Relaxed structures from a DFT study of a free-standing (112) film of 8 cation layers cut from tetragonal (P42/nmc) Hf0.5Zr0.5O2; indexed on a 3.6 × 3.6 × 5.2 Å cell, Hf and Zr in alternate planes, 2×1 cell, bare

They can include metastable forms, forms that only their symmetry keeps from distorting, and reference structures, such as a clean host or a free molecule. Many lattices were held, and may come from another functional. Learned potentials proposed many of the starting structures, and made any amorphous part.

A film (16 Hf, 64 O and 16 Zr atoms), relaxed in r2SCAN+rVV10:
96
Lattice="10.1249 0 0 0 7.2434 0 0 0 27.9" pbc="T T F"
O 7.028 2.087 6.983
O 1.947 2.264 6.992
O 4.418 5.219 7.304
O 9.47 6.343 7.292
Zr 2.764 0.648 7.729
Hf 7.806 3.745 7.743
O 7.025 5.747 7.729
O 1.965 5.899 7.722
Zr 8.048 0.439 7.789
Hf 2.966 3.941 7.805
O 4.212 2.232 7.858
O 9.287 2.266 7.852
Zr 5.395 5.73 8.993
Zr 0.341 5.855 8.986
O 6.544 3.625 9.238
O 4.09 0.118 9.299
O 1.474 3.839 9.259
O 6.621 0.58 9.411
O 1.555 0.764 9.373
O 9.045 4.297 9.435
O 9.169 0.245 9.576
Hf 5.156 2.07 9.6
Hf 0.102 2.298 9.594
O 4.006 4.168 9.634
O 6.213 5.614 10.971
O 1.209 5.815 10.973
O 3.774 2.035 11.067
O 8.817 2.223 11.057
Hf 7.705 0.45 11.236
Zr 2.586 4.148 11.244
Hf 2.554 0.379 11.283
Zr 7.644 4.117 11.256
O 6.342 2.343 11.418
O 1.278 2.419 11.425
O 8.666 5.946 11.624
O 3.639 5.979 11.602
O 6.381 0.235 12.823
O 1.299 0.3 12.882
O 3.884 3.88 12.878
O 8.943 3.912 12.933
Hf 5.14 5.841 12.992
Hf 0.04 5.887 13.015
Zr 0.06 2.314 13.088
Zr 5.1 2.257 13.069
O 3.836 0.644 13.209
O 8.917 0.666 13.151
O 6.436 4.228 13.175
O 1.376 4.331 13.177
O 6.374 2.071 14.719
O 1.324 2.175 14.695
O 3.92 5.736 14.702
O 8.962 5.73 14.72
Zr 2.57 0.526 14.832
Zr 7.65 0.454 14.784
Hf 7.642 4.135 14.871
Hf 2.597 4.166 14.904
O 6.422 6.085 14.942
O 8.897 2.476 15.023
O 1.353 6.149 15.021
O 3.85 2.535 15.056
O 1.101 4.058 16.302
O 6.133 4.051 16.254
O 3.81 0.413 16.468
O 8.867 0.368 16.465
Hf 5.177 2.304 16.635
Hf 0.02 2.409 16.628
Zr 5.108 5.879 16.612
Zr 0.057 5.89 16.659
O 6.284 0.532 16.816
O 1.241 0.753 16.828
O 8.799 4.219 16.917
O 3.671 4.395 16.915
Hf 7.688 0.475 18.283
Hf 2.627 0.699 18.294
O 6.641 2.515 18.302
O 1.475 5.862 18.261
O 6.516 5.713 18.448
O 9.145 2.016 18.526
O 4.092 2.185 18.464
O 1.556 2.66 18.596
O 9.071 6.19 18.638
O 4.013 6.382 18.645
Zr 7.934 4.161 18.905
Zr 2.86 4.288 18.895
O 1.68 0.549 20.034
O 6.755 0.501 20.031
Zr 5.514 2.323 20.087
Hf 0.434 6.083 20.094
Hf 5.276 6.262 20.137
Zr 0.232 2.129 20.169
O 9.557 4.125 20.173
O 4.492 4.26 20.153
O 6.934 3.667 20.59
O 1.887 4.804 20.587
O 9.548 0.515 20.917
O 4.492 0.678 20.891

A film (16 Hf, 64 O and 16 Zr atoms), relaxed in r2SCAN+rVV10:
96
Lattice="10.1249 0 0 0 7.2434 0 0 0 28" pbc="T T F"
O 1.807 2.067 7.023
O 6.844 2.254 7.025
O 9.34 5.168 7.315
O 4.27 6.379 7.328
O 6.881 5.883 7.749
Zr 2.827 0.439 7.844
Zr 7.666 0.636 7.762
Hf 2.585 3.733 7.773
Hf 7.869 3.922 7.826
O 1.819 5.741 7.755
O 9.114 2.218 7.884
O 4.068 2.267 7.889
Zr 0.175 5.71 9.001
Zr 5.249 5.86 9.012
O 9.022 0.094 9.284
O 1.329 3.602 9.265
O 6.385 3.823 9.301
O 6.467 0.745 9.416
O 1.41 0.57 9.479
O 3.825 4.318 9.454
O 3.961 0.25 9.633
Hf 10.055 2.047 9.627
Hf 5.008 2.287 9.629
O 8.912 4.151 9.654
O 3.568 2.258 11.044
O 0.925 5.547 10.995
O 6.08 5.802 11.015
O 8.64 2.007 11.052
Zr 7.508 4.087 11.247
Hf 2.487 0.523 11.309
Zr 2.419 4.11 11.275
Hf 7.418 0.384 11.365
O 1.111 2.366 11.468
O 6.169 2.392 11.481
O 8.495 5.953 11.621
O 3.383 5.97 11.664
O 1.118 0.239 12.856
O 8.816 3.822 12.873
O 3.774 3.907 12.928
Hf 10.044 5.847 12.921
Hf 4.946 5.88 12.935
O 6.174 0.289 12.97
O 8.739 0.619 13.236
O 3.669 0.744 13.199
Zr 10.088 2.192 13.184
Zr 5.04 2.283 13.226
O 1.271 4.294 13.244
O 6.311 4.323 13.217
O 1.302 2.123 14.758
O 6.392 2.151 14.779
Hf 7.644 4.147 14.785
Hf 2.602 4.22 14.816
O 9.084 5.618 14.761
O 4.003 5.756 14.751
Zr 7.707 0.543 15.032
Zr 2.637 0.554 15.045
O 8.926 2.548 15.079
O 3.879 2.612 15.124
O 1.525 6.113 15.178
O 6.608 6.064 15.161
O 4.209 0.482 16.329
O 9.303 0.457 16.276
O 1.474 3.979 16.518
O 6.542 3.956 16.538
Hf 0.137 2.307 16.727
Zr 0.097 5.923 16.683
Zr 5.25 6.036 16.672
Hf 5.187 2.334 16.766
O 6.596 0.669 17.004
O 1.601 0.819 17.009
O 9.157 4.161 16.993
O 4.069 4.376 16.972
O 3.797 2.228 18.339
Zr 7.697 4.101 18.393
Zr 2.631 4.328 18.393
O 8.753 6.222 18.375
O 8.876 2.074 18.518
O 1.172 5.827 18.529
O 6.261 5.697 18.599
O 6.317 2.551 18.728
O 1.245 2.737 18.724
O 3.71 6.362 18.683
Hf 7.45 0.561 18.985
Hf 2.416 0.707 18.962
O 3.608 4.232 20.115
O 8.657 4.178 20.122
Hf 9.884 6.012 20.114
O 0.818 0.601 20.225
Zr 4.844 2.488 20.23
Hf 5.051 5.798 20.201
O 5.839 0.487 20.287
Zr 0 2.661 20.261
O 8.488 0.118 20.654
O 3.353 1.265 20.681
O 0.802 4.336 20.917
O 5.881 4.193 20.977

A film (16 Hf, 64 O and 16 Zr atoms), relaxed in r2SCAN+rVV10:
96
Lattice="10.1249 0 0 0 7.2434 0 0 0 27.9" pbc="T T F"
O 8.262 5.854 6.997
O 3.186 5.722 7.08
O 5.747 1.537 7.31
O 0.764 2.643 7.336
Zr 2.375 0.152 7.737
O 8.233 2.312 7.702
Zr 7.232 0.313 7.761
O 3.214 2.197 7.765
Hf 7.435 4.247 7.771
Hf 2.139 4.031 7.86
O 5.995 5.811 7.868
O 0.911 5.857 7.868
Hf 4.806 2.088 9.035
Hf 9.836 2.226 9.007
O 3.624 0.072 9.279
O 8.703 0.25 9.27
O 6.093 3.687 9.293
O 3.542 4.223 9.438
O 8.631 4.359 9.377
O 1.129 0.701 9.473
O 1.004 3.827 9.594
Zr 5.001 5.72 9.579
Zr 10.08 5.94 9.599
O 6.181 0.556 9.655
O 3.945 2.032 10.973
O 8.968 2.159 10.978
O 6.381 5.647 11.062
O 1.36 5.863 11.067
Hf 7.586 0.505 11.244
Hf 2.527 0.501 11.287
Zr 7.605 3.988 11.282
Zr 2.477 4.064 11.275
O 8.888 6.049 11.447
O 3.826 6.014 11.455
O 6.552 2.32 11.625
O 1.52 2.32 11.675
O 6.292 0.22 12.876
O 1.218 0.275 12.947
O 3.788 3.888 12.877
O 8.859 3.938 12.89
Zr 5.035 2.237 13.016
Zr 10.116 2.26 13.039
Hf 5.059 5.87 13.077
Hf 10.097 5.931 13.12
O 3.715 0.66 13.184
O 8.802 0.654 13.177
O 6.312 4.243 13.219
O 1.253 4.329 13.2
O 6.26 2.08 14.743
O 3.793 5.747 14.69
O 8.84 5.715 14.744
O 1.2 2.165 14.751
Hf 2.525 4.142 14.835
Hf 7.566 4.094 14.823
Zr 2.496 0.546 14.908
Zr 7.591 0.512 14.892
O 3.76 2.544 15.045
O 8.819 2.517 14.991
O 6.334 6.08 15.023
O 1.258 6.132 15.062
O 4.017 0.441 16.292
O 9.116 0.471 16.258
O 1.295 4.021 16.477
O 6.356 3.957 16.478
Zr 5.073 6.021 16.625
Hf 5.059 2.255 16.669
Hf 10.117 2.292 16.657
Zr 10.074 5.967 16.668
O 6.439 0.603 16.947
O 8.951 4.171 16.874
O 3.85 4.363 16.854
O 1.409 0.756 16.955
O 3.651 2.214 18.266
Zr 7.542 4.083 18.341
Zr 2.477 4.304 18.339
O 8.602 6.203 18.342
O 8.728 2.082 18.458
O 6.097 5.656 18.538
O 1.015 5.804 18.503
O 6.176 2.517 18.649
O 3.56 6.328 18.625
O 1.097 2.716 18.658
Hf 7.309 0.554 18.918
Hf 2.272 0.686 18.892
O 3.462 4.205 20.058
O 8.509 4.169 20.063
Hf 4.903 5.773 20.145
Hf 9.734 5.999 20.08
O 5.704 0.46 20.218
O 0.684 0.587 20.168
Zr 4.701 2.461 20.153
Zr 9.973 2.636 20.202
O 8.358 0.142 20.597
O 3.222 1.23 20.611
O 5.743 4.164 20.903
O 0.647 4.306 20.874

A film (16 Hf, 64 O and 16 Zr atoms), relaxed in r2SCAN+rVV10:
96
Lattice="10.1249 0 0 0 7.2434 0 0 0 28.9" pbc="T T F"
O 6.842 2.088 7.009
O 1.762 2.276 7.002
O 4.255 5.199 7.287
O 9.311 6.395 7.301
Zr 2.583 0.656 7.736
O 6.863 5.754 7.728
O 1.799 5.898 7.721
Zr 7.87 0.455 7.818
Hf 7.628 3.749 7.753
Hf 2.789 3.943 7.803
O 4.034 2.235 7.854
O 9.111 2.277 7.857
Zr 5.218 5.734 8.972
Zr 0.169 5.876 8.984
O 3.931 0.115 9.273
O 6.377 3.624 9.255
O 1.31 3.838 9.283
O 6.448 0.585 9.445
O 1.378 0.761 9.379
O 8.878 4.324 9.423
O 8.999 0.264 9.605
Hf 4.971 2.071 9.598
Hf 10.047 2.306 9.599
O 3.842 4.177 9.622
O 3.527 2.049 10.992
O 8.598 2.265 11.011
O 5.991 5.595 10.966
O 1.002 5.837 10.982
Zr 2.441 4.09 11.232
Hf 2.35 0.396 11.321
Hf 7.526 0.514 11.276
Zr 7.467 4.118 11.255
O 6.145 2.347 11.449
O 1.081 2.392 11.45
O 3.42 5.961 11.581
O 8.44 5.965 11.616
O 3.763 3.836 12.845
O 6.232 0.221 12.905
O 8.833 3.916 12.895
Hf 4.967 5.858 12.877
Hf 10.001 5.892 12.891
O 1.158 0.28 12.979
O 8.767 0.724 13.146
O 3.703 0.643 13.175
Zr 5.036 2.224 13.184
Zr 10.093 2.302 13.182
O 6.335 4.315 13.211
O 1.262 4.355 13.191
O 6.397 2.15 14.711
O 1.326 2.197 14.726
O 4.029 5.639 14.705
O 9.059 5.752 14.7
Hf 2.58 4.171 14.807
Hf 7.646 4.199 14.817
Zr 2.603 0.553 14.943
Zr 7.663 0.547 14.959
O 3.866 2.57 15.061
O 8.935 2.593 15.058
O 1.55 6.069 15.188
O 6.612 6.078 15.213
O 4.18 0.455 16.213
O 9.19 0.49 16.3
O 6.465 3.926 16.508
O 1.44 3.956 16.543
Zr 0.101 6.03 16.627
Zr 5.143 5.964 16.643
Hf 0.087 2.369 16.689
Hf 5.105 2.314 16.772
O 1.459 0.738 16.919
O 3.988 4.264 16.938
O 9.033 4.359 16.872
O 6.548 0.773 17.005
O 3.672 2.142 18.314
O 8.844 2.269 18.308
Zr 2.628 4.134 18.438
Zr 7.611 4.239 18.352
O 3.616 6.339 18.36
O 1.155 5.763 18.507
O 6.117 5.681 18.552
O 8.724 6.335 18.569
O 1.208 2.59 18.714
Hf 2.279 0.667 18.832
O 6.281 2.675 18.827
Hf 7.494 0.73 18.904
O 3.902 4.269 20.041
Hf 4.688 6.177 20.016
O 8.598 4.251 20.116
Hf 10.046 5.885 20.113
O 6.043 0.407 20.246
O 0.837 0.5 20.245
Zr 9.868 2.541 20.191
O 3.533 0.511 20.525
Zr 4.942 2.302 20.456
O 8.542 1.134 20.604
O 0.877 4.297 20.772
O 5.643 3.058 21.898
